Relaxed structures: Cmcm HfGe2(001) on P42/mnm ZnF2(100)

2 cells of HfGe2(001) on 4 of ZnF2(100), with [100] along [01-2]; the film is strained by +4.3% and −0.3% in the plane and −1.2% along its normal. The learned potential PET-MAD placed the film on the substrate, for up to three pairs of terminations. DFT then relaxed up to 6 Å on each side of the interface, with the rest of the substrate held and the rest of the film rigid, and the same atoms of each slab alone.

The interface (64 F, 28 Ge, 14 Hf and 32 Zn atoms), relaxed in r2SCAN+rVV10:
138
Lattice="6.264 4.683 0 -6.264 4.683 0 0 0 44.8" pbc="T T F"
F -0.003 1.725 6.671
F -3.135 6.408 6.671
F -0.003 6.407 6.671
F 3.129 6.407 6.671
Zn -1.568 2.306 7.644
Zn 1.564 2.306 7.644
Zn -1.568 6.989 7.644
Zn 1.564 6.989 7.644
F -3.133 3.37 8.521
F -0.001 3.37 8.521
F 3.131 3.37 8.521
F -0.001 8.053 8.521
F -4.697 5.656 9.134
F -1.565 5.656 9.134
F 1.568 5.656 9.134
F 4.699 5.656 9.134
Zn 0.001 0.006 10.019
Zn -3.131 4.689 10.019
Zn 0.001 4.689 10.019
Zn 3.133 4.689 10.019
F -4.696 3.748 10.922
F -1.564 3.748 10.922
F 1.568 3.748 10.922
F 4.7 3.748 10.922
F 0 1.41 11.457
F -3.132 6.093 11.457
F 0 6.093 11.457
F 3.132 6.093 11.457
Zn -1.566 2.342 12.364
Zn 1.566 2.341 12.364
Zn -1.566 7.024 12.364
Zn 1.566 7.024 12.364
F -3.132 3.265 13.287
F 0 3.265 13.287
F 3.132 3.265 13.287
F 0 7.948 13.287
F -4.698 5.606 13.782
F -1.566 5.606 13.782
F 1.566 5.606 13.782
F 4.698 5.606 13.782
Zn 0 0 14.705
Zn -3.132 4.683 14.705
Zn 0 4.683 14.705
Zn 3.132 4.683 14.705
F -4.698 3.76 15.629
F -1.566 3.76 15.629
F 1.566 3.76 15.629
F 4.698 3.76 15.629
F 0 1.418 16.123
F -3.132 6.101 16.123
F 0 6.101 16.123
F 3.132 6.101 16.123
Zn -1.566 2.342 17.047
Zn 1.566 2.341 17.047
Zn -1.566 7.024 17.047
Zn 1.566 7.024 17.047
F -3.132 3.265 17.97
F 0 3.265 17.97
F 3.132 3.265 17.97
F 0 7.948 17.97
F -4.698 5.606 18.465
F -1.566 5.606 18.465
F 1.566 5.606 18.465
F 4.698 5.606 18.465
Zn 0 0 19.388
Zn -3.132 4.683 19.388
Zn 0 4.683 19.388
Zn 3.132 4.683 19.388
F 4.698 3.739 20.281
F -4.689 3.771 20.333
F -1.571 3.792 20.328
F 1.557 3.754 20.301
F -0.036 1.455 20.806
F -3.137 6.11 20.754
F 0.045 6.063 20.829
F 3.117 6.093 20.881
Zn 1.544 2.328 21.709
Zn -1.577 6.919 21.689
Zn -1.562 2.448 21.755
Zn 1.586 7.071 21.788
F 3.126 3.273 22.54
F -0.07 7.941 22.529
F 0.032 3.308 22.743
F -3.094 3.237 22.803
F -4.596 5.536 23.02
F 4.728 5.656 23.096
F -1.607 5.559 23.202
F 1.472 5.65 23.276
Zn 3.129 4.784 23.782
Zn 0.029 9.338 23.906
Zn -0.095 4.663 24.241
Zn -3.225 4.734 24.342
F 1.396 8.299 24.809
F 4.593 3.826 24.856
F 0.262 1.607 25.062
F 2.189 3.78 25.222
Ge -0.221 4.728 26.66
Ge -2.973 5.599 26.714
Hf 3.558 3.792 26.786
Ge 3.563 6.601 26.755
Hf 0.126 1.442 27.032
Ge 0.078 7.847 27.043
Ge 1.392 3.264 28.52
Ge -4.529 4.445 28.548
Hf -1.735 3.834 28.711
Hf 1.46 6.185 28.669
Ge -1.545 6.742 28.724
Ge 4.48 5.5 28.804
Hf 0.316 1.43 30.511
Ge 0.274 4.482 30.499
Ge -3.093 5.569 30.54
Ge 0.077 7.921 30.538
Hf 3.378 3.745 30.577
Ge 3.346 6.853 30.584
Ge 1.424 3.141 32.396
Hf -1.743 3.875 32.394
Ge -4.633 4.396 32.393
Ge 4.556 5.483 32.396
Hf 1.389 6.216 32.394
Ge -1.501 6.737 32.393
Hf 0.3 1.386 34.21
Ge -2.921 2.199 34.234
Hf 3.432 3.727 34.21
Ge 0.211 4.541 34.234
Ge -3.077 5.557 34.262
Ge 0.055 7.898 34.262
Ge 1.39 3.175 35.998
Ge 4.522 5.517 35.998
Hf -1.699 3.847 36.187
Ge -4.615 4.368 36.228
Hf 1.433 6.189 36.187
Ge -1.483 6.71 36.228
Hf 0.226 1.473 37.755
Hf 3.358 3.814 37.755
Ge -3.118 5.617 37.975
Ge 0.014 7.959 37.975
Ge 0.549 4.225 38.123
Ge 3.681 6.566 38.123

The strained slab of Cmcm HfGe2(001) alone (28 Ge and 14 Hf atoms), relaxed in r2SCAN+rVV10:
42
Lattice="6.264 4.683 0 -6.264 4.683 0 0 0 25.6" pbc="T T F"
Ge 0.51 4.265 7.144
Ge 3.642 6.607 7.144
Ge -3.161 5.65 7.207
Ge -0.029 7.991 7.207
Hf 0.161 1.535 7.432
Hf 3.293 3.876 7.432
Hf -1.744 3.885 9
Ge -4.658 4.414 8.951
Hf 1.388 6.226 9
Ge -1.526 6.756 8.951
Ge 1.404 3.131 9.194
Ge 4.536 5.473 9.194
Ge -2.92 2.203 10.921
Ge 0.212 4.545 10.921
Ge -3.109 5.579 10.921
Ge 0.023 7.921 10.921
Hf 0.24 1.441 10.993
Hf 3.372 3.783 10.993
Ge 1.384 3.167 12.801
Hf -1.784 3.901 12.799
Ge -4.673 4.422 12.798
Ge 4.516 5.509 12.801
Hf 1.348 6.243 12.799
Ge -1.542 6.764 12.798
Hf 0.259 1.412 14.615
Ge -2.961 2.226 14.64
Hf 3.391 3.753 14.615
Ge 0.171 4.567 14.64
Ge -3.118 5.583 14.668
Ge 0.014 7.924 14.668
Ge 1.349 3.202 16.403
Ge 4.481 5.543 16.403
Hf -1.739 3.873 16.592
Ge -4.656 4.394 16.633
Hf 1.393 6.215 16.592
Ge -1.524 6.736 16.633
Hf 0.185 1.499 18.16
Hf 3.317 3.841 18.16
Ge -3.159 5.643 18.38
Ge -0.027 7.985 18.38
Ge 0.508 4.251 18.529
Ge 3.64 6.592 18.529
